Relaxed structures from a DFT study of these cases:
- pseudomorphic Os on Al(111)
- Os (P63/mmc)

They can include metastable forms and reference structures, such as a clean host or a free molecule. Learned potentials proposed many of the starting structures, and made any amorphous part.

Whole layers (Al8Os), relaxed in r2SCAN+rVV10 with the first 2 atoms held:
9
Lattice="2.821 0 0 1.4105 2.4431 0 0 0 38.1" pbc="T T F"
Al 1.41 0.814 2
Al 2.821 1.629 4.303
Al 0 0 6.605
Al 1.41 0.814 8.915
Al 2.821 1.628 11.22
Al 1.411 2.442 13.533
Al 1.41 0.813 15.825
Al 2.821 1.627 18.137
Os 1.41 2.441 20.044

Whole layers (Al8Os), relaxed in r2SCAN+rVV10 with the first 2 atoms held:
9
Lattice="2.821 0 0 1.4105 2.4431 0 0 0 38.1" pbc="T T F"
Al 1.41 0.814 2
Al 2.821 1.629 4.303
Al 2.821 0.001 6.603
Al 1.41 0.815 8.914
Al 2.821 1.63 11.218
Al 2.821 0.002 13.524
Al 1.411 0.816 15.821
Al 2.821 1.63 18.153
Os 1.41 0.816 20.053

Whole layers (Al8Os), relaxed in PBEsol with the first 2 atoms held:
9
Lattice="2.8386 0 0 1.4193 2.4583 0 0 0 38.337" pbc="T T F"
Al 1.419 0.819 2.012
Al 2.839 1.639 4.33
Al 0 0 6.639
Al 1.419 0.819 8.957
Al 2.839 1.639 11.271
Al 0 0 13.593
Al 1.419 0.819 15.892
Al 2.839 1.639 18.204
Os 0 0 20.104

Whole layers (Al8Os), relaxed in rev-vdW-DF2 with the first 2 atoms held:
9
Lattice="2.8594 0 0 1.4297 2.4763 0 0 0 38.6185" pbc="T T F"
Al 1.43 0.826 2.027
Al 2.859 1.651 4.362
Al 1.43 2.475 6.685
Al 1.43 0.824 9.02
Al 2.859 1.648 11.352
Al 1.43 2.472 13.693
Al 1.43 0.821 16.002
Al 2.859 1.645 18.318
Os 1.43 2.47 20.218

Whole layers (Al8Os), relaxed in RPBE with the first 2 atoms held:
9
Lattice="2.8748 0 0 1.4374 2.4897 0 0 0 38.8269" pbc="T T F"
Al 1.437 0.83 2.038
Al 2.875 1.66 4.385
Al 1.437 2.489 6.723
Al 1.437 0.829 9.073
Al 2.875 1.659 11.419
Al 1.437 2.489 13.773
Al 1.437 0.829 16.1
Al 2.875 1.658 18.44
Os 1.437 2.488 20.358

Whole layers (Al8Os2), relaxed in r2SCAN+rVV10 with the first 2 atoms held:
10
Lattice="2.821 0 0 1.4105 2.4431 0 0 0 38.1" pbc="T T F"
Al 1.41 0.814 2
Al 2.821 1.629 4.303
Al 0 0 6.604
Al 1.41 0.814 8.916
Al 2.821 1.628 11.217
Al 1.411 2.443 13.529
Al 1.411 0.814 15.822
Al 2.821 1.628 18.108
Os 1.41 2.442 20.218
Os 1.411 0.814 22.226

Whole layers (Al8Os2), relaxed in r2SCAN+rVV10 with the first 2 atoms held:
10
Lattice="2.821 0 0 1.4105 2.4431 0 0 0 38.1" pbc="T T F"
Al 1.41 0.814 2
Al 2.821 1.629 4.303
Al 1.411 2.442 6.606
Al 1.41 0.813 8.92
Al 2.821 1.627 11.224
Al 1.411 2.44 13.538
Al 1.41 0.811 15.83
Al 2.821 1.625 18.134
Os 1.41 2.44 20.21
Os 2.821 1.625 22.217

Whole layers (Al8Os2), relaxed in PBEsol with the first 2 atoms held:
10
Lattice="2.8386 0 0 1.4193 2.4583 0 0 0 38.337" pbc="T T F"
Al 1.419 0.819 2.012
Al 2.839 1.639 4.33
Al 1.419 2.458 6.641
Al 1.419 0.819 8.966
Al 2.838 1.638 11.282
Al 1.419 2.457 13.608
Al 1.419 0.817 15.905
Al 2.838 1.636 18.213
Os 1.419 2.456 20.281
Os 2.838 1.636 22.276

Whole layers (Al8Os2), relaxed in rev-vdW-DF2 with the first 2 atoms held:
10
Lattice="2.8594 0 0 1.4297 2.4763 0 0 0 38.6185" pbc="T T F"
Al 1.43 0.826 2.027
Al 2.859 1.651 4.362
Al 1.43 2.476 6.684
Al 1.43 0.825 9.024
Al 2.859 1.649 11.354
Al 1.43 2.474 13.697
Al 1.43 0.823 16
Al 2.859 1.648 18.311
Os 1.43 2.473 20.378
Os 2.859 1.648 22.387

Whole layers (Al8Os2), relaxed in RPBE with the first 2 atoms held:
10
Lattice="2.8748 0 0 1.4374 2.4897 0 0 0 38.8269" pbc="T T F"
Al 1.437 0.83 2.038
Al 2.875 1.66 4.385
Al 0.001 0.001 6.722
Al 1.439 0.831 9.076
Al 2.877 1.662 11.419
Al 0.003 0.003 13.775
Al 1.441 0.833 16.097
Al 2.879 1.663 18.43
Os 0.004 0.003 20.521
Os 2.879 1.663 22.54

Whole layers (Al8Os3), relaxed in r2SCAN+rVV10 with the first 2 atoms held:
11
Lattice="2.821 0 0 1.4105 2.4431 0 0 0 38.1" pbc="T T F"
Al 1.41 0.814 2
Al 2.821 1.629 4.303
Al 2.821 0.002 6.605
Al 1.41 0.817 8.917
Al 2.821 1.632 11.219
Al 2.821 0.004 13.535
Al 1.411 0.819 15.832
Al 2.821 1.633 18.128
Os 2.821 0.005 20.192
Os 2.821 1.634 22.292
Os 2.821 0.005 24.315

Whole layers (Al8Os3), relaxed in r2SCAN+rVV10 with the first 2 atoms held:
11
Lattice="2.821 0 0 1.4105 2.4431 0 0 0 38.1" pbc="T T F"
Al 1.41 0.814 2
Al 2.821 1.629 4.303
Al 2.821 0.001 6.606
Al 1.411 0.817 8.919
Al 2.821 1.632 11.222
Al 2.821 0.004 13.535
Al 1.41 0.819 15.83
Al 2.821 1.634 18.145
Os 2.821 0.005 20.172
Os 2.821 1.633 22.323
Os 1.41 0.819 24.381

Whole layers (Al8Os3), relaxed in PBEsol with the first 2 atoms held:
11
Lattice="2.8386 0 0 1.4193 2.4583 0 0 0 38.337" pbc="T T F"
Al 1.419 0.819 2.012
Al 2.839 1.639 4.33
Al 2.839 0.001 6.639
Al 1.419 0.821 8.962
Al 2.838 1.642 11.276
Al 2.838 0.004 13.605
Al 1.419 0.825 15.908
Al 2.838 1.644 18.206
Os 2.838 0.005 20.26
Os 2.838 1.643 22.351
Os 2.838 0.004 24.362

Whole layers (Al8Os3), relaxed in rev-vdW-DF2 with the first 2 atoms held:
11
Lattice="2.8594 0 0 1.4297 2.4763 0 0 0 38.6185" pbc="T T F"
Al 1.43 0.826 2.027
Al 2.859 1.651 4.362
Al 0 0 6.684
Al 1.43 0.826 9.021
Al 2.859 1.652 11.351
Al 2.859 0.002 13.697
Al 1.43 0.827 16.009
Al 2.859 1.652 18.311
Os 2.859 0.001 20.366
Os 2.859 1.652 22.471
Os 2.859 0.001 24.494

Whole layers (Al8Os3), relaxed in RPBE with the first 2 atoms held:
11
Lattice="2.8748 0 0 1.4374 2.4897 0 0 0 38.8269" pbc="T T F"
Al 1.437 0.83 2.038
Al 2.875 1.66 4.385
Al 1.437 2.489 6.722
Al 1.437 0.829 9.074
Al 2.875 1.659 11.417
Al 1.438 2.488 13.776
Al 1.438 0.828 16.106
Al 2.875 1.658 18.43
Os 1.438 2.487 20.508
Os 2.875 1.658 22.626
Os 1.438 2.488 24.661

Whole layers (Al8Os), relaxed in r2SCAN+rVV10 with the first 2 atoms held:
9
Lattice="2.821 0 0 1.4105 2.4431 0 0 0 38.1" pbc="T T F"
Al 1.41 0.814 2
Al 2.821 1.629 4.303
Al 0 0 6.603
Al 1.411 0.814 8.912
Al 2.821 1.629 11.222
Al 1.411 2.443 13.521
Al 1.411 0.814 15.839
Os 2.821 1.628 17.822
Al 1.41 2.442 19.821

Whole layers (Al8Os), relaxed in r2SCAN+rVV10 with the first 2 atoms held:
9
Lattice="2.821 0 0 1.4105 2.4431 0 0 0 38.1" pbc="T T F"
Al 1.41 0.814 2
Al 2.821 1.629 4.303
Al 0 0 6.603
Al 1.41 0.815 8.912
Al 2.821 1.629 11.222
Al 0 0 13.52
Al 1.411 0.815 15.84
Os 2.821 1.629 17.821
Al 1.411 0.815 19.82

Whole layers (Al8Os), relaxed in PBEsol with the first 2 atoms held:
9
Lattice="2.8386 0 0 1.4193 2.4583 0 0 0 38.337" pbc="T T F"
Al 1.419 0.819 2.012
Al 2.839 1.639 4.33
Al 0 0 6.639
Al 1.419 0.82 8.957
Al 2.839 1.639 11.281
Al 2.839 0.001 13.59
Al 1.419 0.82 15.915
Os 2.839 1.639 17.886
Al 1.419 0.82 19.874

Whole layers (Al8Os), relaxed in rev-vdW-DF2 with the first 2 atoms held:
9
Lattice="2.8594 0 0 1.4297 2.4763 0 0 0 38.6185" pbc="T T F"
Al 1.43 0.826 2.027
Al 2.859 1.651 4.362
Al 2.859 0.001 6.682
Al 1.43 0.827 9.014
Al 2.859 1.652 11.355
Al 2.859 0.002 13.672
Al 1.43 0.829 16.004
Os 2.859 1.654 17.973
Al 1.43 0.829 19.965

Whole layers (Al8Os), relaxed in RPBE with the first 2 atoms held:
9
Lattice="2.8748 0 0 1.4374 2.4897 0 0 0 38.8269" pbc="T T F"
Al 1.437 0.83 2.038
Al 2.875 1.66 4.385
Al 0 0 6.718
Al 1.437 0.83 9.062
Al 2.875 1.66 11.413
Al 0 0 13.746
Al 1.437 0.83 16.095
Os 2.875 1.66 18.086
Al 1.437 0.83 20.101
